Relaxed structures from a DFT study of an adlayer of SiF on Si-terminated CoSi2(111)

They can include metastable forms and reference structures, such as a clean host or a free molecule. Learned potentials proposed many of the starting structures, and made any amorphous part.

A slab (Co36FSi73), relaxed in rev-vdW-DF2 with the first 54 atoms held:
110
Lattice="11.3475 0 0 -5.6737 9.8272 0 0 0 27.5" pbc="T T F"
Si 0 2.184 6
Si 3.783 2.184 6
Si 7.565 2.184 6
Si -1.891 5.46 6
Si 1.891 5.46 6
Si 5.674 5.46 6
Si -3.782 8.735 6
Si 0 8.735 6
Si 3.783 8.735 6
Co 1.891 1.092 6.772
Co 5.674 1.092 6.772
Co 9.456 1.092 6.772
Co 0 4.368 6.772
Co 3.783 4.368 6.772
Co 7.565 4.368 6.772
Co -1.891 7.643 6.772
Co 1.891 7.643 6.772
Co 5.674 7.643 6.772
Si 0 0 7.544
Si 3.783 0 7.544
Si 7.565 0 7.544
Si -1.891 3.276 7.544
Si 1.891 3.276 7.544
Si 5.674 3.276 7.544
Si -3.783 6.552 7.544
Si 0 6.552 7.544
Si 3.783 6.552 7.544
Si 1.891 1.092 9.088
Si 5.674 1.092 9.088
Si 9.456 1.092 9.088
Si 0 4.368 9.088
Si 3.783 4.368 9.088
Si 7.565 4.368 9.088
Si -1.891 7.643 9.088
Si 1.891 7.643 9.088
Si 5.674 7.643 9.088
Co 0 0 9.861
Co 3.783 0 9.861
Co 7.565 0 9.861
Co -1.891 3.276 9.861
Co 1.891 3.276 9.861
Co 5.674 3.276 9.861
Co -3.783 6.552 9.861
Co 0 6.552 9.861
Co 3.783 6.552 9.861
Si 0 2.184 10.633
Si 3.783 2.184 10.633
Si 7.565 2.184 10.633
Si -1.891 5.46 10.633
Si 1.891 5.46 10.633
Si 5.674 5.46 10.633
Si -3.782 8.735 10.633
Si 0 8.735 10.633
Si 3.783 8.735 10.633
Si -1.865 3.274 12.2
Si 1.907 3.268 12.187
Si 5.677 3.272 12.198
Si -3.769 6.537 12.176
Si 0.017 6.54 12.188
Si 3.796 6.54 12.187
Si -5.666 9.821 12.176
Si -1.873 9.82 12.176
Si 1.904 9.803 12.2
Co 7.578 2.175 12.922
Co 1.905 5.45 12.936
Co -3.772 8.728 12.887
Co 0.026 2.168 12.956
Co 3.782 2.168 12.959
Co -1.881 5.468 12.958
Co 5.686 5.466 12.959
Co -0.003 8.719 12.958
Co 3.807 8.718 12.956
Si 1.898 1.089 13.749
Si 5.682 1.086 13.719
Si 9.465 1.085 13.717
Si 0.011 4.364 13.714
Si 3.787 4.364 13.717
Si 7.573 4.361 13.719
Si 1.899 7.633 13.714
Si 5.678 7.636 13.749
Si -1.883 7.637 13.751
Si -3.783 8.734 15.059
Si 7.565 2.181 15.223
Si 0.025 2.173 15.267
Si 3.759 2.173 15.271
Si -1.888 5.484 15.27
Si 1.893 5.456 15.257
Si 5.669 5.482 15.27
Si -0.022 8.716 15.27
Si 3.802 8.716 15.267
Co 5.699 1.106 16.028
Co 9.427 1.106 16.026
Co 7.564 4.333 16.027
Co -0.006 4.365 16.018
Co 3.783 4.365 16.022
Co 1.889 7.646 16.018
Co 1.888 0.973 16.152
Co -1.998 7.702 16.157
Co 5.773 7.702 16.151
Si 1.886 3.269 16.709
Si 5.667 3.277 16.693
Si 9.453 3.277 16.692
Si -0.011 6.556 16.709
Si 3.784 6.556 16.709
Si 1.886 9.825 16.692
Si 3.91 0.079 16.757
Si 11.212 0.076 16.754
Si 7.558 6.397 16.756
Si -3.787 8.733 17.541
F -3.799 8.736 19.157

A slab (Co36FSi73), relaxed in rev-vdW-DF2 with the first 54 atoms held:
110
Lattice="11.3475 0 0 -5.6737 9.8272 0 0 0 27.5" pbc="T T F"
Si 0 2.184 6
Si 3.783 2.184 6
Si 7.565 2.184 6
Si -1.891 5.46 6
Si 1.891 5.46 6
Si 5.674 5.46 6
Si -3.782 8.735 6
Si 0 8.735 6
Si 3.783 8.735 6
Co 1.891 1.092 6.772
Co 5.674 1.092 6.772
Co 9.456 1.092 6.772
Co 0 4.368 6.772
Co 3.783 4.368 6.772
Co 7.565 4.368 6.772
Co -1.891 7.643 6.772
Co 1.891 7.643 6.772
Co 5.674 7.643 6.772
Si 0 0 7.544
Si 3.783 0 7.544
Si 7.565 0 7.544
Si -1.891 3.276 7.544
Si 1.891 3.276 7.544
Si 5.674 3.276 7.544
Si -3.783 6.552 7.544
Si 0 6.552 7.544
Si 3.783 6.552 7.544
Si 1.891 1.092 9.088
Si 5.674 1.092 9.088
Si 9.456 1.092 9.088
Si 0 4.368 9.088
Si 3.783 4.368 9.088
Si 7.565 4.368 9.088
Si -1.891 7.643 9.088
Si 1.891 7.643 9.088
Si 5.674 7.643 9.088
Co 0 0 9.861
Co 3.783 0 9.861
Co 7.565 0 9.861
Co -1.891 3.276 9.861
Co 1.891 3.276 9.861
Co 5.674 3.276 9.861
Co -3.783 6.552 9.861
Co 0 6.552 9.861
Co 3.783 6.552 9.861
Si 0 2.184 10.633
Si 3.783 2.184 10.633
Si 7.565 2.184 10.633
Si -1.891 5.46 10.633
Si 1.891 5.46 10.633
Si 5.674 5.46 10.633
Si -3.782 8.735 10.633
Si 0 8.735 10.633
Si 3.783 8.735 10.633
Si -1.864 3.262 12.177
Si 1.92 3.263 12.176
Si 5.704 3.258 12.193
Si -3.759 6.534 12.194
Si 0.03 6.532 12.193
Si 3.82 6.535 12.194
Si -5.644 9.82 12.193
Si -1.862 9.817 12.19
Si 1.922 9.814 12.189
Co 3.808 2.173 12.948
Co 7.592 2.169 12.949
Co -1.878 5.446 12.938
Co 1.933 5.449 12.938
Co 5.701 5.439 12.947
Co -3.754 8.724 12.933
Co 0.026 8.723 12.94
Co 3.809 8.722 12.935
Co 0.024 2.173 12.951
Si 1.908 1.084 13.706
Si 5.694 1.081 13.708
Si 9.482 1.084 13.71
Si 7.588 4.35 13.73
Si 0.022 4.361 13.676
Si 3.803 4.351 13.732
Si -1.873 7.632 13.708
Si 1.915 7.633 13.71
Si 5.696 7.632 13.71
Si -3.763 8.73 15.245
Si 0.023 8.74 15.249
Si 3.81 8.73 15.247
Si 0.022 2.237 15.27
Si 3.816 2.171 15.256
Si 7.574 2.169 15.256
Si 5.696 5.43 15.263
Si -1.883 5.454 15.252
Si 1.926 5.453 15.252
Co 1.9 1.095 16.001
Co 5.693 1.086 16.02
Co 9.486 1.095 16.007
Co 0.02 4.463 15.992
Co -1.883 7.642 16.015
Co 1.924 7.643 16.018
Co 5.696 7.62 16.014
Co 7.604 4.349 16.052
Co 3.785 4.352 16.053
Si -5.658 9.801 16.644
Si 5.689 3.275 16.702
Si -3.771 6.551 16.7
Si 0.016 6.615 16.662
Si 3.803 6.552 16.695
Si -1.887 9.824 16.679
Si 1.916 9.825 16.679
Si 1.936 3.238 16.796
Si 9.445 3.237 16.8
Si 0.017 3.74 18.146
F 0.014 4.738 19.423

A slab (Co36F4Si76), relaxed in rev-vdW-DF2 with the first 54 atoms held:
116
Lattice="11.3475 0 0 -5.6737 9.8272 0 0 0 27.5" pbc="T T F"
Si 0 2.184 6
Si 3.783 2.184 6
Si 7.565 2.184 6
Si -1.891 5.46 6
Si 1.891 5.46 6
Si 5.674 5.46 6
Si -3.782 8.735 6
Si 0 8.735 6
Si 3.783 8.735 6
Co 1.891 1.092 6.772
Co 5.674 1.092 6.772
Co 9.456 1.092 6.772
Co 0 4.368 6.772
Co 3.783 4.368 6.772
Co 7.565 4.368 6.772
Co -1.891 7.643 6.772
Co 1.891 7.643 6.772
Co 5.674 7.643 6.772
Si 0 0 7.544
Si 3.783 0 7.544
Si 7.565 0 7.544
Si -1.891 3.276 7.544
Si 1.891 3.276 7.544
Si 5.674 3.276 7.544
Si -3.783 6.552 7.544
Si 0 6.552 7.544
Si 3.783 6.552 7.544
Si 1.891 1.092 9.088
Si 5.674 1.092 9.088
Si 9.456 1.092 9.088
Si 0 4.368 9.088
Si 3.783 4.368 9.088
Si 7.565 4.368 9.088
Si -1.891 7.643 9.088
Si 1.891 7.643 9.088
Si 5.674 7.643 9.088
Co 0 0 9.861
Co 3.783 0 9.861
Co 7.565 0 9.861
Co -1.891 3.276 9.861
Co 1.891 3.276 9.861
Co 5.674 3.276 9.861
Co -3.783 6.552 9.861
Co 0 6.552 9.861
Co 3.783 6.552 9.861
Si 0 2.184 10.633
Si 3.783 2.184 10.633
Si 7.565 2.184 10.633
Si -1.891 5.46 10.633
Si 1.891 5.46 10.633
Si 5.674 5.46 10.633
Si -3.782 8.735 10.633
Si 0 8.735 10.633
Si 3.783 8.735 10.633
Si 0.03 0 12.188
Si -1.877 3.277 12.18
Si 1.904 3.27 12.179
Si 5.686 3.266 12.175
Si -3.764 6.54 12.178
Si 3.792 6.542 12.184
Si 0.024 6.552 12.189
Si -1.876 9.819 12.18
Si 1.904 9.813 12.186
Co 7.575 2.171 12.929
Co 5.68 5.45 12.934
Co 3.807 8.732 12.928
Co 0.007 2.188 12.952
Co 3.797 2.179 12.957
Co -1.866 5.464 12.956
Co 1.904 5.451 12.957
Co -3.761 8.716 12.954
Co 0.012 8.731 12.958
Si 1.894 1.083 13.687
Si 5.68 1.088 13.728
Si 9.464 1.09 13.707
Si 0.014 4.368 13.732
Si 3.789 4.361 13.726
Si 7.577 4.362 13.662
Si -1.874 7.642 13.738
Si 1.906 7.641 13.708
Si 5.686 7.637 13.71
Si 7.569 2.169 15.215
Si 5.667 5.463 15.215
Si 3.81 8.743 15.225
Si -0.024 2.208 15.258
Si 3.788 2.182 15.253
Si 1.935 5.441 15.259
Si -1.871 5.468 15.258
Si -3.767 8.694 15.258
Si 0.01 8.779 15.26
Co 7.566 4.365 15.931
Co 1.863 1.071 15.965
Co 9.454 1.106 16.029
Co 5.691 7.628 16.036
Co 1.918 7.657 16.011
Co 5.712 1.111 16.119
Co 0.054 4.39 16.109
Co 3.817 4.391 16.114
Co -1.841 7.678 16.112
Si 5.663 9.823 16.648
Si 3.715 0.013 16.746
Si 1.871 3.208 16.742
Si 5.776 3.335 16.713
Si 0.11 6.614 16.735
Si 3.793 6.6 16.671
Si 1.938 9.814 16.67
Si 9.39 3.251 16.753
Si 7.515 6.501 16.761
Si 4.915 1.468 18.217
Si 3.732 3.526 18.215
Si -0.758 4.741 18.202
Si -1.943 6.806 18.206
F 5.634 1.025 19.588
F -0.037 4.312 19.579
F 3.705 4.373 19.585
F -1.95 7.641 19.585

A slab (Co36F4Si76), relaxed in rev-vdW-DF2 with the first 54 atoms held:
116
Lattice="11.3475 0 0 -5.6737 9.8272 0 0 0 27.5" pbc="T T F"
Si 0 2.184 6
Si 3.783 2.184 6
Si 7.565 2.184 6
Si -1.891 5.46 6
Si 1.891 5.46 6
Si 5.674 5.46 6
Si -3.782 8.735 6
Si 0 8.735 6
Si 3.783 8.735 6
Co 1.891 1.092 6.772
Co 5.674 1.092 6.772
Co 9.456 1.092 6.772
Co 0 4.368 6.772
Co 3.783 4.368 6.772
Co 7.565 4.368 6.772
Co -1.891 7.643 6.772
Co 1.891 7.643 6.772
Co 5.674 7.643 6.772
Si 0 0 7.544
Si 3.783 0 7.544
Si 7.565 0 7.544
Si -1.891 3.276 7.544
Si 1.891 3.276 7.544
Si 5.674 3.276 7.544
Si -3.783 6.552 7.544
Si 0 6.552 7.544
Si 3.783 6.552 7.544
Si 1.891 1.092 9.088
Si 5.674 1.092 9.088
Si 9.456 1.092 9.088
Si 0 4.368 9.088
Si 3.783 4.368 9.088
Si 7.565 4.368 9.088
Si -1.891 7.643 9.088
Si 1.891 7.643 9.088
Si 5.674 7.643 9.088
Co 0 0 9.861
Co 3.783 0 9.861
Co 7.565 0 9.861
Co -1.891 3.276 9.861
Co 1.891 3.276 9.861
Co 5.674 3.276 9.861
Co -3.783 6.552 9.861
Co 0 6.552 9.861
Co 3.783 6.552 9.861
Si 0 2.184 10.633
Si 3.783 2.184 10.633
Si 7.565 2.184 10.633
Si -1.891 5.46 10.633
Si 1.891 5.46 10.633
Si 5.674 5.46 10.633
Si -3.782 8.735 10.633
Si 0 8.735 10.633
Si 3.783 8.735 10.633
Si 0.004 0.001 12.181
Si 7.565 0 12.184
Si -1.891 3.274 12.186
Si 1.879 3.283 12.166
Si 5.685 3.282 12.166
Si 3.784 6.548 12.181
Si 0.002 6.552 12.186
Si 7.562 6.553 12.183
Si -1.891 9.814 12.166
Co 3.782 2.184 12.877
Co 3.786 8.733 12.934
Co 0.008 2.185 12.965
Co 7.558 2.185 12.966
Co -1.892 5.46 12.969
Co 1.894 5.451 12.965
Co 5.671 5.451 12.969
Co -3.776 8.741 12.969
Co -0.005 8.74 12.966
Si 1.889 1.095 13.723
Si 5.668 1.095 13.719
Si 9.455 1.086 13.708
Si -0.003 4.37 13.734
Si 3.779 4.368 13.723
Si 7.564 4.369 13.736
Si -1.893 7.643 13.736
Si 1.896 7.647 13.708
Si 5.668 7.647 13.713
Si 3.772 2.19 15.049
Si -1.903 5.466 15.249
Si 3.774 8.74 15.236
Si 0.004 2.166 15.25
Si 7.54 2.167 15.252
Si 1.909 5.466 15.25
Si 5.637 5.467 15.253
Si -3.807 8.763 15.253
Si 0.002 8.765 15.252
Co 9.445 1.083 16.029
Co 1.894 7.657 16.029
Co 5.65 7.657 16.037
Co 1.96 1.145 16.138
Co 5.582 1.145 16.134
Co 3.771 4.282 16.137
Co -0.021 4.38 16.124
Co 7.565 4.38 16.125
Co -1.902 7.638 16.126
Si 1.816 3.319 16.642
Si 5.728 3.319 16.645
Si -1.902 9.758 16.645
Si -0.003 0.012 16.697
Si 7.547 0.011 16.694
Si 9.445 3.174 16.744
Si 3.771 6.548 16.697
Si 0.083 6.612 16.744
Si 7.463 6.61 16.746
Si 3.773 2.189 17.566
Si -0.651 4.744 18.21
Si 8.191 4.743 18.211
Si -1.903 6.913 18.212
F 3.773 2.19 19.178
F 0.007 4.364 19.627
F 7.538 4.358 19.629
F -1.897 7.671 19.63

A slab (Co36F4Si76), relaxed in rev-vdW-DF2 with the first 54 atoms held:
116
Lattice="11.3475 0 0 -5.6737 9.8272 0 0 0 27.5" pbc="T T F"
Si 0 2.184 6
Si 3.783 2.184 6
Si 7.565 2.184 6
Si -1.891 5.46 6
Si 1.891 5.46 6
Si 5.674 5.46 6
Si -3.782 8.735 6
Si 0 8.735 6
Si 3.783 8.735 6
Co 1.891 1.092 6.772
Co 5.674 1.092 6.772
Co 9.456 1.092 6.772
Co 0 4.368 6.772
Co 3.783 4.368 6.772
Co 7.565 4.368 6.772
Co -1.891 7.643 6.772
Co 1.891 7.643 6.772
Co 5.674 7.643 6.772
Si 0 0 7.544
Si 3.783 0 7.544
Si 7.565 0 7.544
Si -1.891 3.276 7.544
Si 1.891 3.276 7.544
Si 5.674 3.276 7.544
Si -3.783 6.552 7.544
Si 0 6.552 7.544
Si 3.783 6.552 7.544
Si 1.891 1.092 9.088
Si 5.674 1.092 9.088
Si 9.456 1.092 9.088
Si 0 4.368 9.088
Si 3.783 4.368 9.088
Si 7.565 4.368 9.088
Si -1.891 7.643 9.088
Si 1.891 7.643 9.088
Si 5.674 7.643 9.088
Co 0 0 9.861
Co 3.783 0 9.861
Co 7.565 0 9.861
Co -1.891 3.276 9.861
Co 1.891 3.276 9.861
Co 5.674 3.276 9.861
Co -3.783 6.552 9.861
Co 0 6.552 9.861
Co 3.783 6.552 9.861
Si 0 2.184 10.633
Si 3.783 2.184 10.633
Si 7.565 2.184 10.633
Si -1.891 5.46 10.633
Si 1.891 5.46 10.633
Si 5.674 5.46 10.633
Si -3.782 8.735 10.633
Si 0 8.735 10.633
Si 3.783 8.735 10.633
Si -1.868 3.261 12.177
Si 1.905 3.273 12.188
Si 5.692 3.272 12.185
Si -3.774 6.535 12.187
Si 0.022 6.535 12.181
Si 3.781 6.548 12.189
Si -5.659 9.813 12.179
Si -1.861 9.826 12.19
Si 1.911 9.81 12.186
Co 0.014 2.167 12.947
Co 3.806 2.193 12.946
Co 7.582 2.174 12.928
Co -1.881 5.444 12.935
Co 5.667 5.453 12.94
Co -3.755 8.722 12.926
Co 1.901 5.451 12.978
Co 0.024 8.719 12.952
Co 3.798 8.728 12.953
Si 1.915 1.084 13.672
Si 5.686 1.082 13.712
Si 9.463 1.086 13.727
Si 0.003 4.351 13.719
Si 3.783 4.369 13.746
Si 7.564 4.363 13.694
Si -1.871 7.629 13.708
Si 1.911 7.635 13.749
Si 5.694 7.644 13.697
Si -0.009 2.151 15.235
Si 3.808 2.203 15.246
Si 7.565 2.183 15.212
Si -1.901 5.449 15.218
Si 5.66 5.473 15.236
Si -3.728 8.723 15.222
Si 1.86 5.443 15.284
Si 0.041 8.703 15.262
Si 3.814 8.777 15.255
Co 1.936 1.084 15.953
Co 5.683 1.092 16.03
Co 7.532 4.38 16.003
Co -1.853 7.617 16.033
Co 5.71 7.677 16.001
Co 9.423 1.105 16.109
Co -0.052 4.343 16.064
Co 3.785 4.392 16.141
Co 1.951 7.663 16.116
Si -3.778 6.559 16.639
Si -1.869 9.817 16.65
Si 7.533 0.024 16.668
Si 5.696 3.259 16.663
Si 9.331 3.321 16.713
Si 1.906 3.187 16.787
Si -0.033 6.527 16.788
Si 3.91 6.636 16.76
Si -5.575 9.807 16.758
Si 10.234 1.462 18.202
Si 0.012 3.56 18.199
Si 3.068 4.779 18.243
Si 1.882 6.826 18.232
F 9.525 1.002 19.574
F 3.788 4.327 19.611
F -0.09 4.381 19.587
F 1.859 7.684 19.595

A slab (Co36F6Si78), relaxed in rev-vdW-DF2 with the first 54 atoms held:
120
Lattice="11.3475 0 0 -5.6737 9.8272 0 0 0 27.5" pbc="T T F"
Si 0 2.184 6
Si 3.783 2.184 6
Si 7.565 2.184 6
Si -1.891 5.46 6
Si 1.891 5.46 6
Si 5.674 5.46 6
Si -3.782 8.735 6
Si 0 8.735 6
Si 3.783 8.735 6
Co 1.891 1.092 6.772
Co 5.674 1.092 6.772
Co 9.456 1.092 6.772
Co 0 4.368 6.772
Co 3.783 4.368 6.772
Co 7.565 4.368 6.772
Co -1.891 7.643 6.772
Co 1.891 7.643 6.772
Co 5.674 7.643 6.772
Si 0 0 7.544
Si 3.783 0 7.544
Si 7.565 0 7.544
Si -1.891 3.276 7.544
Si 1.891 3.276 7.544
Si 5.674 3.276 7.544
Si -3.783 6.552 7.544
Si 0 6.552 7.544
Si 3.783 6.552 7.544
Si 1.891 1.092 9.088
Si 5.674 1.092 9.088
Si 9.456 1.092 9.088
Si 0 4.368 9.088
Si 3.783 4.368 9.088
Si 7.565 4.368 9.088
Si -1.891 7.643 9.088
Si 1.891 7.643 9.088
Si 5.674 7.643 9.088
Co 0 0 9.861
Co 3.783 0 9.861
Co 7.565 0 9.861
Co -1.891 3.276 9.861
Co 1.891 3.276 9.861
Co 5.674 3.276 9.861
Co -3.783 6.552 9.861
Co 0 6.552 9.861
Co 3.783 6.552 9.861
Si 0 2.184 10.633
Si 3.783 2.184 10.633
Si 7.565 2.184 10.633
Si -1.891 5.46 10.633
Si 1.891 5.46 10.633
Si 5.674 5.46 10.633
Si -3.782 8.735 10.633
Si 0 8.735 10.633
Si 3.783 8.735 10.633
Si -1.883 3.269 12.178
Si 1.902 3.261 12.177
Si 5.694 3.27 12.182
Si -3.771 6.537 12.177
Si 0.02 6.546 12.182
Si 3.79 6.545 12.178
Si -5.653 9.822 12.182
Si -1.883 9.82 12.178
Si 1.903 9.813 12.177
Co 0.001 2.18 12.948
Co 7.576 2.165 12.949
Co 1.902 5.441 12.949
Co 5.674 5.455 12.948
Co -3.771 8.716 12.949
Co 0.001 8.731 12.948
Co 3.804 2.183 12.952
Co -1.869 5.459 12.952
Co 3.804 8.734 12.952
Si 1.897 1.085 13.671
Si 5.684 1.085 13.729
Si 9.464 1.088 13.729
Si 0.01 4.361 13.729
Si 3.79 4.364 13.729
Si 7.571 4.361 13.671
Si -1.884 7.64 13.73
Si 1.897 7.637 13.671
Si 5.684 7.637 13.729
Si 7.591 2.137 15.243
Si -0.021 2.214 15.243
Si 3.795 2.179 15.25
Si 1.917 5.412 15.243
Si -1.878 5.454 15.25
Si 5.652 5.489 15.243
Si -3.756 8.688 15.243
Si 3.795 8.73 15.249
Si -0.021 8.765 15.243
Co 1.878 1.077 15.938
Co 7.552 4.353 15.938
Co 1.878 7.629 15.938
Co 5.719 1.094 16.112
Co 9.487 1.117 16.114
Co 0.045 4.37 16.113
Co 3.813 4.393 16.114
Co 5.719 7.645 16.112
Co -1.86 7.669 16.114
Si 0.086 0.042 16.707
Si 5.76 3.318 16.707
Si 0.086 6.594 16.708
Si 3.712 0.011 16.76
Si 1.873 3.199 16.758
Si 9.385 3.286 16.76
Si 7.548 6.475 16.757
Si 3.711 6.562 16.76
Si 1.873 9.751 16.757
Si 9.401 0.24 18.22
Si 4.922 1.451 18.219
Si 3.728 3.516 18.22
Si -0.753 4.728 18.219
Si -1.947 6.793 18.22
Si 4.922 8.002 18.219
F 5.671 1.031 19.583
F 9.413 1.089 19.589
F -0.005 4.308 19.584
F 3.739 4.365 19.589
F -1.936 7.644 19.588
F 5.671 7.581 19.582

A slab (Co36F6Si78), relaxed in rev-vdW-DF2 with the first 54 atoms held:
120
Lattice="11.3475 0 0 -5.6737 9.8272 0 0 0 27.5" pbc="T T F"
Si 0 2.184 6
Si 3.783 2.184 6
Si 7.565 2.184 6
Si -1.891 5.46 6
Si 1.891 5.46 6
Si 5.674 5.46 6
Si -3.782 8.735 6
Si 0 8.735 6
Si 3.783 8.735 6
Co 1.891 1.092 6.772
Co 5.674 1.092 6.772
Co 9.456 1.092 6.772
Co 0 4.368 6.772
Co 3.783 4.368 6.772
Co 7.565 4.368 6.772
Co -1.891 7.643 6.772
Co 1.891 7.643 6.772
Co 5.674 7.643 6.772
Si 0 0 7.544
Si 3.783 0 7.544
Si 7.565 0 7.544
Si -1.891 3.276 7.544
Si 1.891 3.276 7.544
Si 5.674 3.276 7.544
Si -3.783 6.552 7.544
Si 0 6.552 7.544
Si 3.783 6.552 7.544
Si 1.891 1.092 9.088
Si 5.674 1.092 9.088
Si 9.456 1.092 9.088
Si 0 4.368 9.088
Si 3.783 4.368 9.088
Si 7.565 4.368 9.088
Si -1.891 7.643 9.088
Si 1.891 7.643 9.088
Si 5.674 7.643 9.088
Co 0 0 9.861
Co 3.783 0 9.861
Co 7.565 0 9.861
Co -1.891 3.276 9.861
Co 1.891 3.276 9.861
Co 5.674 3.276 9.861
Co -3.783 6.552 9.861
Co 0 6.552 9.861
Co 3.783 6.552 9.861
Si 0 2.184 10.633
Si 3.783 2.184 10.633
Si 7.565 2.184 10.633
Si -1.891 5.46 10.633
Si 1.891 5.46 10.633
Si 5.674 5.46 10.633
Si -3.782 8.735 10.633
Si 0 8.735 10.633
Si 3.783 8.735 10.633
Si -0.002 0.008 12.185
Si -1.878 3.252 12.192
Si 1.904 3.26 12.177
Si 5.695 3.271 12.176
Si 0.01 6.546 12.172
Si -3.765 6.558 12.183
Si 3.792 6.554 12.173
Si -1.889 9.819 12.18
Si 1.903 9.822 12.18
Co 3.802 2.168 12.949
Co -1.878 5.443 12.928
Co 1.893 5.45 12.935
Co 5.698 5.472 12.941
Co -3.791 8.746 12.945
Co 0.002 8.73 12.932
Co 0.02 2.181 12.974
Co 7.578 2.168 12.971
Co 3.787 8.733 12.968
Si 3.799 4.368 13.63
Si 1.91 1.099 13.736
Si 5.69 1.079 13.732
Si 9.469 1.09 13.749
Si 0.005 4.365 13.733
Si 7.571 4.355 13.718
Si -1.897 7.637 13.683
Si 1.889 7.638 13.711
Si 5.671 7.653 13.734
Si 3.849 2.175 15.235
Si -1.899 5.445 15.212
Si 1.872 5.466 15.205
Si 5.7 5.505 15.227
Si -3.802 8.744 15.229
Si -0.01 8.72 15.202
Si 0.055 2.219 15.276
Si 7.555 2.153 15.289
Si 3.747 8.718 15.264
Co 3.815 4.394 15.882
Co 7.562 4.364 16.041
Co -1.934 7.637 15.986
Co 5.703 1.021 16.135
Co 1.93 1.1 16.119
Co 9.501 1.118 16.101
Co -0.022 4.373 16.127
Co 1.826 7.625 16.069
Co 5.676 7.675 16.14
Si 0.066 0.061 16.723
Si 9.418 3.296 16.662
Si -3.768 6.528 16.657
Si -0.129 6.596 16.701
Si -1.881 9.724 16.706
Si 1.997 3.352 16.769
Si 5.667 3.364 16.756
Si 3.787 6.471 16.767
Si 1.908 9.784 16.777
Si 2.626 1.555 18.225
Si 5.001 1.584 18.215
Si 0.738 4.773 18.23
Si 1.901 6.84 18.201
Si 4.958 8.042 18.247
Si 9.444 0.265 18.252
F 9.442 1.149 19.596
F 1.866 1.151 19.587
F 5.743 1.212 19.595
F 0.041 4.3 19.601
F 5.707 7.603 19.602
F 1.816 7.661 19.588

A slab (Co36F6Si78), relaxed in rev-vdW-DF2 with the first 54 atoms held:
120
Lattice="11.3475 0 0 -5.6737 9.8272 0 0 0 27.5" pbc="T T F"
Si 0 2.184 6
Si 3.783 2.184 6
Si 7.565 2.184 6
Si -1.891 5.46 6
Si 1.891 5.46 6
Si 5.674 5.46 6
Si -3.782 8.735 6
Si 0 8.735 6
Si 3.783 8.735 6
Co 1.891 1.092 6.772
Co 5.674 1.092 6.772
Co 9.456 1.092 6.772
Co 0 4.368 6.772
Co 3.783 4.368 6.772
Co 7.565 4.368 6.772
Co -1.891 7.643 6.772
Co 1.891 7.643 6.772
Co 5.674 7.643 6.772
Si 0 0 7.544
Si 3.783 0 7.544
Si 7.565 0 7.544
Si -1.891 3.276 7.544
Si 1.891 3.276 7.544
Si 5.674 3.276 7.544
Si -3.783 6.552 7.544
Si 0 6.552 7.544
Si 3.783 6.552 7.544
Si 1.891 1.092 9.088
Si 5.674 1.092 9.088
Si 9.456 1.092 9.088
Si 0 4.368 9.088
Si 3.783 4.368 9.088
Si 7.565 4.368 9.088
Si -1.891 7.643 9.088
Si 1.891 7.643 9.088
Si 5.674 7.643 9.088
Co 0 0 9.861
Co 3.783 0 9.861
Co 7.565 0 9.861
Co -1.891 3.276 9.861
Co 1.891 3.276 9.861
Co 5.674 3.276 9.861
Co -3.783 6.552 9.861
Co 0 6.552 9.861
Co 3.783 6.552 9.861
Si 0 2.184 10.633
Si 3.783 2.184 10.633
Si 7.565 2.184 10.633
Si -1.891 5.46 10.633
Si 1.891 5.46 10.633
Si 5.674 5.46 10.633
Si -3.782 8.735 10.633
Si 0 8.735 10.633
Si 3.783 8.735 10.633
Si 3.781 0.004 12.175
Si 7.551 0.004 12.187
Si 11.344 0 12.177
Si 1.891 3.278 12.175
Si 5.673 3.278 12.175
Si 9.453 3.274 12.162
Si 3.778 6.542 12.187
Si 0.016 6.563 12.171
Si 7.555 6.554 12.161
Co -1.89 5.467 12.886
Co -0.016 2.196 12.955
Co 3.788 2.188 12.952
Co 7.568 2.198 12.965
Co 1.885 5.455 12.985
Co 5.684 5.458 12.964
Co -3.781 8.72 12.954
Co -0.012 8.737 12.988
Co 3.773 8.732 12.962
Si 1.888 1.095 13.662
Si 5.667 1.104 13.728
Si 9.448 1.092 13.727
Si -0.003 4.371 13.727
Si 3.783 4.363 13.723
Si 7.565 4.375 13.726
Si 1.88 7.642 13.74
Si 5.665 7.646 13.723
Si -1.897 7.652 13.731
Si -1.893 5.474 15.056
Si -0.018 2.204 15.231
Si 7.557 2.216 15.24
Si 5.687 5.458 15.238
Si -3.785 8.733 15.229
Si 3.765 8.74 15.236
Si 3.763 2.188 15.252
Si 1.879 5.4 15.283
Si -0.07 8.779 15.284
Co 1.866 1.093 15.935
Co 5.693 1.139 16.092
Co 9.439 1.083 16.124
Co -0.098 4.411 16.148
Co 3.819 4.384 16.086
Co 1.873 7.65 16.113
Co 5.644 7.657 16.121
Co 7.651 4.434 16.153
Co -1.915 7.563 16.154
Si 0.042 6.591 16.636
Si 7.484 6.605 16.65
Si 7.496 0.035 16.712
Si 0.082 0.064 16.719
Si 9.447 3.201 16.652
Si 5.753 3.337 16.746
Si 3.764 6.496 16.709
Si 1.798 3.232 16.806
Si -1.986 9.792 16.806
Si -1.899 5.469 17.577
Si 9.446 0.354 18.213
Si 4.852 1.445 18.215
Si 3.658 3.516 18.214
Si 2.493 8.007 18.212
Si 5.015 8.026 18.21
F -1.919 5.46 19.187
F 5.655 1.045 19.559
F 9.433 1.117 19.626
F 3.717 4.408 19.56
F 1.836 7.621 19.624
F 5.668 7.628 19.622
